Relaxed point defects in Ge2N2O (Imm2)

Each is one defect in a periodic cell, named by the atoms that it adds and removes. Nearby atoms may have rearranged, and its site needn't be the most stable one. Unless it was free, the lattice is the bulk crystal's, which may come from another functional.

One interstitial H atom (Ge24HN24O12, charge +1), loosely relaxed in r2SCAN+rVV10:
61
Lattice="0 0 9.6569 0 9.1779 4.8284 -9.1855 0 4.8284" pbc="T T T"
O -3.048 0.009 1.66
Ge 0.001 1.516 2.546
Ge -3.069 1.588 2.462
N -4.589 1.799 3.466
N -1.538 1.813 3.461
O -1.511 4.574 4.072
Ge -1.536 6.178 4.847
Ge -4.572 2.999 4.882
Ge -1.531 3 4.895
N -3.061 6.39 5.842
N 0.001 6.393 5.83
N -6.114 2.794 5.872
N -3.053 2.787 5.89
N 0 2.772 5.877
O -9.183 0.021 6.456
O -6.133 0.009 6.488
O -3.052 0.005 6.5
Ge -6.116 1.588 7.289
Ge -3.068 1.582 7.301
Ge 0 1.571 7.282
Ge -6.121 7.576 7.266
Ge -3.064 7.582 7.258
N -4.589 7.364 8.25
N -1.522 7.387 8.243
N -7.646 1.813 8.29
N -4.596 1.8 8.295
N -1.519 1.776 8.302
N -7.652 7.357 8.252
O -7.67 4.574 8.901
O -4.591 4.582 8.913
O -1.508 4.601 8.904
Ge -7.654 2.999 9.724
Ge -4.612 2.999 9.712
Ge -1.595 3.009 9.652
Ge -7.649 6.179 9.676
Ge -4.593 6.185 9.678
Ge -1.533 6.213 9.671
N -6.131 2.786 10.719
N -3.069 2.795 10.702
N 0 2.871 10.747
N 0.001 6.35 10.687
N -6.123 6.39 10.671
N -3.058 6.4 10.665
O -6.13 0.004 11.328
H -0.001 3.782 11.28
Ge -6.119 1.58 12.13
Ge -9.184 7.575 12.068
Ge -6.12 7.583 12.087
Ge -3.062 7.578 12.094
N -7.666 1.775 13.132
N -7.661 7.387 13.072
N -4.593 7.365 13.079
N -1.531 7.357 13.081
O -7.678 4.6 13.731
O -4.592 4.582 13.739
Ge -7.59 3.009 14.482
Ge -7.653 6.212 14.499
Ge -4.592 6.184 14.506
N -6.126 6.398 15.493
O -9.184 9.165 16.147
Ge -9.185 7.566 16.929

One interstitial H atom (Ge48HN48O24, charge -1), relaxed in r2SCAN+rVV10:
121
Lattice="9.1855 -9.1779 0 -9.1855 -9.1779 0 0 -9.1779 -9.6569" pbc="T T T"
Ge -4.589 -21.355 -9.618
Ge -1.526 -21.375 -9.611
Ge 1.528 -21.375 -9.611
Ge 4.59 -21.354 -9.618
Ge -4.591 -15.364 -9.618
Ge 4.59 -15.365 -9.618
Ge -1.528 -15.349 -9.614
Ge 1.528 -15.35 -9.614
Ge -1.502 -12.152 -9.553
Ge 1.504 -12.152 -9.552
Ge -1.498 -24.579 -9.538
Ge 1.497 -24.579 -9.538
N -3.056 -21.142 -8.625
N 0.001 -21.137 -8.621
N 3.058 -21.142 -8.625
N -6.104 -15.581 -8.623
N -3.057 -15.576 -8.625
N 0 -15.581 -8.623
N 3.056 -15.576 -8.626
N 6.103 -15.581 -8.623
N -3.079 -11.96 -8.626
N 3.081 -11.96 -8.626
N 0 -24.812 -8.518
N 0.001 -11.937 -8.535
O 0.001 -9.194 -8.308
O -6.117 -18.358 -7.956
O -3.056 -18.358 -7.984
O 0 -18.358 -7.99
O 3.056 -18.358 -7.985
O 6.119 -18.358 -7.957
Ge -3.051 -19.955 -7.201
Ge 0.001 -19.95 -7.201
Ge 3.053 -19.955 -7.202
Ge -6.096 -16.75 -7.193
Ge -3.051 -16.762 -7.201
Ge -0.001 -16.765 -7.201
Ge 3.05 -16.762 -7.201
Ge 6.096 -16.751 -7.193
Ge -3.085 -10.787 -7.198
Ge 3.087 -10.788 -7.197
Ge 0.001 -10.576 -7.135
Ge 0 -7.832 -7.099
N -1.567 -11.059 -6.25
N 1.569 -11.06 -6.251
N -1.524 -20.148 -6.202
N 1.526 -20.148 -6.202
N -4.565 -16.552 -6.197
N -1.524 -16.567 -6.201
N 1.524 -16.568 -6.202
N 4.565 -16.552 -6.197
N -7.61 -16.479 -6.245
N 7.609 -16.48 -6.245
N -4.615 -10.988 -6.201
N 4.617 -10.989 -6.2
H 0.001 -9.174 -5.996
O -4.592 -13.77 -5.552
O -1.53 -13.802 -5.551
O 1.531 -13.803 -5.551
O 4.592 -13.771 -5.552
O -7.653 -13.736 -5.551
O 7.653 -13.736 -5.551
Ge -1.526 -21.327 -4.768
Ge 1.527 -21.327 -4.768
Ge -4.584 -15.368 -4.773
Ge -1.526 -15.389 -4.766
Ge 1.525 -15.39 -4.766
Ge 4.583 -15.369 -4.774
Ge -4.6 -12.171 -4.776
Ge -1.534 -12.187 -4.812
Ge 1.536 -12.188 -4.811
Ge 4.601 -12.172 -4.776
Ge -1.538 -6.174 -4.81
Ge 1.536 -6.174 -4.81
N 0.001 -21.116 -3.774
N -6.123 -15.565 -3.793
N -3.057 -15.586 -3.777
N 0 -15.601 -3.771
N 3.056 -15.587 -3.777
N 6.122 -15.566 -3.793
N -6.126 -11.951 -3.78
N -3.06 -11.97 -3.798
N 0.001 -11.96 -3.821
N 3.062 -11.97 -3.797
N 6.128 -11.951 -3.78
N -0.001 -6.402 -3.821
O 0 -18.358 -3.126
O -6.128 -9.18 -3.127
O -3.054 -9.182 -3.146
O -0.002 -9.183 -3.133
O 3.053 -9.181 -3.147
O 6.128 -9.179 -3.128
Ge -3.058 -10.784 -2.376
Ge 0.001 -10.793 -2.382
Ge 3.059 -10.783 -2.376
Ge -3.06 -7.579 -2.376
Ge 0 -7.571 -2.385
Ge 3.06 -7.579 -2.377
Ge 0.001 -19.947 -2.333
Ge -3.055 -16.761 -2.344
Ge 0 -16.77 -2.329
Ge 3.054 -16.762 -2.343
Ge -6.128 -10.777 -2.346
Ge 6.13 -10.776 -2.347
N -7.652 -10.991 -1.353
N -4.583 -10.986 -1.378
N -1.527 -11.016 -1.387
N 1.529 -11.015 -1.388
N 4.585 -10.985 -1.379
N 7.654 -10.991 -1.353
N -4.585 -7.378 -1.377
N -1.528 -7.354 -1.388
N 1.528 -7.354 -1.389
N 4.585 -7.379 -1.378
N -1.532 -16.552 -1.348
N 1.531 -16.553 -1.348
O -4.592 -13.771 -0.746
O -1.518 -13.806 -0.694
O 1.519 -13.806 -0.694
O 4.593 -13.77 -0.746
O -1.523 -4.567 -0.707
O 1.523 -4.567 -0.707

One interstitial H atom (Ge48HN48O24, atomic moments summing to 0.5 μB), relaxed in r2SCAN+rVV10:
121
Lattice="9.1855 -9.1779 0 -9.1855 -9.1779 0 0 -9.1779 -9.6569" pbc="T T T"
Ge -1.528 -24.545 -9.612
Ge 1.529 -24.545 -9.612
Ge -4.591 -21.35 -9.624
Ge -1.531 -21.355 -9.616
Ge 1.531 -21.355 -9.616
Ge 4.591 -21.351 -9.624
Ge -4.591 -15.361 -9.624
Ge -1.531 -15.358 -9.616
Ge 1.531 -15.358 -9.616
Ge 4.591 -15.361 -9.624
Ge -1.529 -12.168 -9.613
Ge 1.529 -12.168 -9.613
N 0 -24.757 -8.622
N -3.062 -21.138 -8.629
N 0 -21.138 -8.629
N 3.063 -21.138 -8.629
N -6.118 -15.574 -8.633
N -3.062 -15.574 -8.629
N 0 -15.574 -8.629
N 3.063 -15.574 -8.629
N 6.119 -15.573 -8.633
N -3.066 -11.96 -8.632
N 0.001 -11.957 -8.622
N 3.067 -11.96 -8.632
O -6.124 -18.356 -7.98
O -3.062 -18.356 -7.989
O 0 -18.356 -7.993
O 3.063 -18.356 -7.99
O 6.124 -18.356 -7.98
O 0 -9.179 -8.008
Ge -3.06 -19.95 -7.207
Ge 3.06 -19.95 -7.207
Ge 0 -19.949 -7.208
Ge -6.116 -16.756 -7.209
Ge -3.059 -16.761 -7.207
Ge 0 -16.763 -7.208
Ge 3.06 -16.761 -7.207
Ge 6.116 -16.755 -7.208
Ge -3.069 -10.778 -7.208
Ge 0 -10.763 -7.196
Ge 3.069 -10.778 -7.208
Ge 0 -7.596 -7.196
N -1.529 -20.157 -6.216
N 1.53 -20.157 -6.216
N -1.529 -16.555 -6.216
N 1.53 -16.554 -6.216
N -7.644 -16.526 -6.226
N -4.588 -16.548 -6.215
N 4.588 -16.548 -6.214
N 7.645 -16.524 -6.226
N -4.597 -10.985 -6.214
N -1.54 -11.008 -6.225
N 1.54 -11.008 -6.225
N 4.597 -10.985 -6.214
O -7.655 -13.758 -5.568
O -4.593 -13.767 -5.569
O -1.53 -13.776 -5.569
O 1.531 -13.776 -5.569
O 4.593 -13.767 -5.569
O 7.656 -13.758 -5.568
H -0.006 -9.159 -5.35
Ge -1.53 -21.339 -4.79
Ge 1.53 -21.339 -4.79
Ge -4.59 -15.364 -4.79
Ge -1.53 -15.373 -4.79
Ge 1.53 -15.372 -4.79
Ge 4.591 -15.363 -4.79
Ge -4.595 -12.171 -4.791
Ge -1.535 -12.18 -4.793
Ge 1.534 -12.18 -4.792
Ge 4.595 -12.171 -4.79
Ge -1.534 -6.176 -4.792
Ge 1.535 -6.176 -4.792
N 0 -21.132 -3.798
N -6.122 -15.573 -3.8
N -3.06 -15.577 -3.799
N 0 -15.579 -3.798
N 3.061 -15.577 -3.799
N 6.123 -15.573 -3.8
N -6.125 -11.956 -3.799
N -3.063 -11.961 -3.8
N 0 -11.957 -3.807
N 3.063 -11.961 -3.801
N 6.125 -11.956 -3.799
N 0.001 -6.4 -3.808
O 0 -18.356 -3.155
O -6.123 -9.178 -3.156
O -3.056 -9.178 -3.157
O 3.056 -9.178 -3.157
O 6.124 -9.178 -3.156
O 0 -9.179 -3.131
Ge 0 -19.949 -2.37
Ge -3.061 -16.761 -2.374
Ge 0 -16.762 -2.371
Ge 3.061 -16.761 -2.374
Ge -6.125 -10.772 -2.374
Ge -3.062 -10.775 -2.377
Ge 0 -10.787 -2.37
Ge 3.062 -10.775 -2.377
Ge 6.125 -10.772 -2.373
Ge -3.062 -7.582 -2.377
Ge 0 -7.571 -2.371
Ge 3.062 -7.582 -2.377
N -1.531 -16.549 -1.383
N 1.532 -16.549 -1.383
N -7.654 -10.984 -1.383
N -4.592 -10.983 -1.387
N -1.532 -10.992 -1.385
N 1.533 -10.992 -1.385
N 4.592 -10.983 -1.387
N 7.654 -10.985 -1.382
N -4.591 -7.372 -1.387
N -1.532 -7.365 -1.385
N 1.533 -7.365 -1.385
N 4.592 -7.372 -1.387
O -4.593 -13.767 -0.749
O -1.528 -13.772 -0.739
O 1.529 -13.772 -0.739
O 4.593 -13.767 -0.749
O -1.529 -4.585 -0.739
O 1.529 -4.585 -0.74

One interstitial H atom (Ge24HN24O12, charge +1), loosely relaxed in HSE06:
61
Lattice="0 0 9.6569 0 9.1779 4.8284 -9.1855 0 4.8284" pbc="T T T"
O -3.049 0.009 1.698
Ge -3.069 1.594 2.466
Ge 0 1.525 2.553
N -1.537 1.841 3.447
N -4.589 1.827 3.45
O -1.512 4.575 4.109
Ge -1.534 6.187 4.846
Ge -4.572 2.992 4.884
Ge -1.532 2.994 4.898
N -3.06 6.425 5.819
N 0 2.744 5.861
N -6.113 2.764 5.858
N -3.053 2.757 5.873
O -9.184 0.023 6.491
O -6.133 0.01 6.527
O -3.053 0.006 6.536
Ge -6.117 1.595 7.294
Ge -3.068 1.589 7.303
Ge 0 1.58 7.285
Ge -6.122 7.568 7.265
Ge -3.063 7.574 7.257
N -7.652 7.324 8.229
N -4.589 7.332 8.229
N -1.521 7.356 8.224
N -7.647 1.841 8.276
N -4.596 1.829 8.279
N -1.519 1.805 8.287
O -7.671 4.575 8.939
O -1.51 4.6 8.944
O -4.592 4.582 8.95
Ge -7.655 2.993 9.728
Ge -4.612 2.992 9.714
Ge -1.599 3.003 9.656
Ge -7.65 6.187 9.674
Ge -4.593 6.193 9.676
Ge -1.533 6.221 9.67
N -9.184 6.429 10.638
N -6.124 6.425 10.648
N -3.059 6.434 10.642
N -6.131 2.755 10.701
N -3.071 2.763 10.687
N 0.001 2.853 10.736
H 0 3.74 11.246
O -6.13 0.004 11.366
Ge -6.118 1.587 12.132
Ge -9.184 7.57 12.068
Ge -6.12 7.576 12.085
Ge -3.062 7.57 12.092
Ge 0.001 7.561 12.098
N -7.666 1.805 13.116
N -4.593 7.333 13.057
N -1.531 7.325 13.058
N -7.661 7.356 13.052
O -7.673 4.599 13.771
O -4.591 4.581 13.777
Ge -7.587 3.003 14.485
Ge -7.651 6.22 14.498
Ge -4.591 6.193 14.504
N -9.184 6.387 15.492
N -6.124 6.433 15.471
O -9.184 9.168 16.183

One interstitial H atom (Ge24HN24O12, atomic moments summing to 0.7 μB), loosely relaxed in HSE06:
61
Lattice="0 0 9.6569 0 9.1779 4.8284 -9.1855 0 4.8284" pbc="T T T"
N -4.519 1.827 3.446
N -1.49 1.815 3.462
O -1.527 4.546 4.142
Ge -1.574 6.17 4.835
Ge -4.518 2.962 4.9
Ge -1.483 2.954 4.922
N -0.037 6.432 5.788
N -3.095 6.469 5.798
N -6.036 2.735 5.887
N -3.007 2.747 5.893
O -9.131 0.033 6.485
O -6.117 0.004 6.538
O -3.071 0.007 6.55
Ge -6.165 7.564 7.238
Ge -3.099 7.648 7.218
Ge -0.029 7.589 7.209
Ge -6.064 1.58 7.338
Ge -3.022 1.59 7.339
Ge -9.098 1.508 7.439
N -7.701 7.249 8.176
N -4.623 7.34 8.188
N -1.557 7.498 8.2
N -4.548 1.819 8.318
N -1.5 1.824 8.321
N -7.558 1.707 8.404
O -1.89 4.773 8.641
O -4.747 4.575 8.939
O -7.723 4.517 8.954
Ge -1.509 3.239 9.583
Ge -7.695 6.147 9.649
Ge -4.633 6.191 9.632
Ge -1.614 6.26 9.566
Ge -4.573 3.003 9.739
Ge -7.609 2.945 9.775
N -6.168 6.439 10.604
N -0.073 6.377 10.584
N -3.108 6.465 10.598
N -9.145 2.718 10.73
N -3.013 2.862 10.664
N -6.087 2.779 10.759
O -3.078 0.073 11.301
O -6.153 0.013 11.379
O 0.001 9.156 11.384
Ge -3 1.67 12.067
Ge -0.05 7.522 12.051
Ge -6.155 7.559 12.061
Ge -3.107 7.561 12.07
Ge -9.169 1.567 12.174
Ge -6.075 1.592 12.169
N -7.696 7.31 13.016
N -4.634 7.297 13.033
N -1.573 7.276 13.021
N -7.625 1.778 13.162
O -7.67 4.548 13.79
O -4.582 4.564 13.802
Ge -7.697 6.184 14.466
Ge -4.627 6.184 14.497
Ge -7.549 2.959 14.56
N -6.172 6.436 15.441
N -8.959 2.825 15.77
H -8.984 3.721 16.257

One interstitial H atom (Ge24HN24O12, charge -1), loosely relaxed in HSE06:
61
Lattice="0 0 9.6569 0 9.1779 4.8284 -9.1855 0 4.8284" pbc="T T T"
O -3.012 0.002 1.726
N -4.588 1.835 3.408
N -1.541 1.912 3.378
O -1.498 4.634 4.146
Ge -4.57 2.983 4.844
Ge -1.506 3.007 4.833
Ge -1.474 6.237 4.894
N -6.087 2.729 5.812
N -3.036 2.763 5.819
N -3.044 6.442 5.811
O -3.045 0.005 6.523
O -6.117 0.001 6.555
Ge -6.084 1.617 7.272
Ge -3.022 1.615 7.263
Ge -6.11 7.573 7.256
Ge -3.046 7.561 7.267
Ge -9.16 1.351 7.374
N -4.55 1.837 8.236
N -1.498 1.833 8.24
N -7.594 1.914 8.206
N -7.633 7.347 8.232
N -4.582 7.342 8.228
N -1.53 7.258 8.198
H -9.158 0.007 8.499
O -4.563 4.592 8.929
O -1.494 4.539 8.99
O -7.634 4.636 8.975
Ge -1.471 2.93 9.738
Ge -7.631 3.009 9.661
Ge -4.563 2.986 9.673
Ge -7.657 6.239 9.722
Ge -4.568 6.197 9.669
Ge -1.502 6.168 9.663
N -9.161 2.745 10.634
N -3.049 2.731 10.643
N -6.098 2.765 10.646
N -6.085 6.445 10.638
N -3.034 6.421 10.644
N -9.158 6.475 10.722
O -9.157 9.165 11.016
O -9.162 0.005 11.345
O -6.086 0.006 11.346
Ge -9.161 1.608 12.088
Ge -6.116 1.614 12.089
Ge -3.053 1.617 12.101
Ge -6.084 7.561 12.096
Ge -3.02 7.571 12.086
Ge -9.157 7.775 12.164
N -7.598 7.254 13.026
N -7.638 1.83 13.069
N -4.549 7.339 13.057
N -1.496 7.344 13.061
O -7.64 4.537 13.82
O -4.568 4.59 13.759
Ge -7.63 6.167 14.492
Ge -4.562 6.194 14.499
Ge -7.667 2.928 14.567
N -9.158 6.434 15.465
N -6.096 6.42 15.473
N -9.161 2.668 15.568
Ge -9.157 7.576 16.913
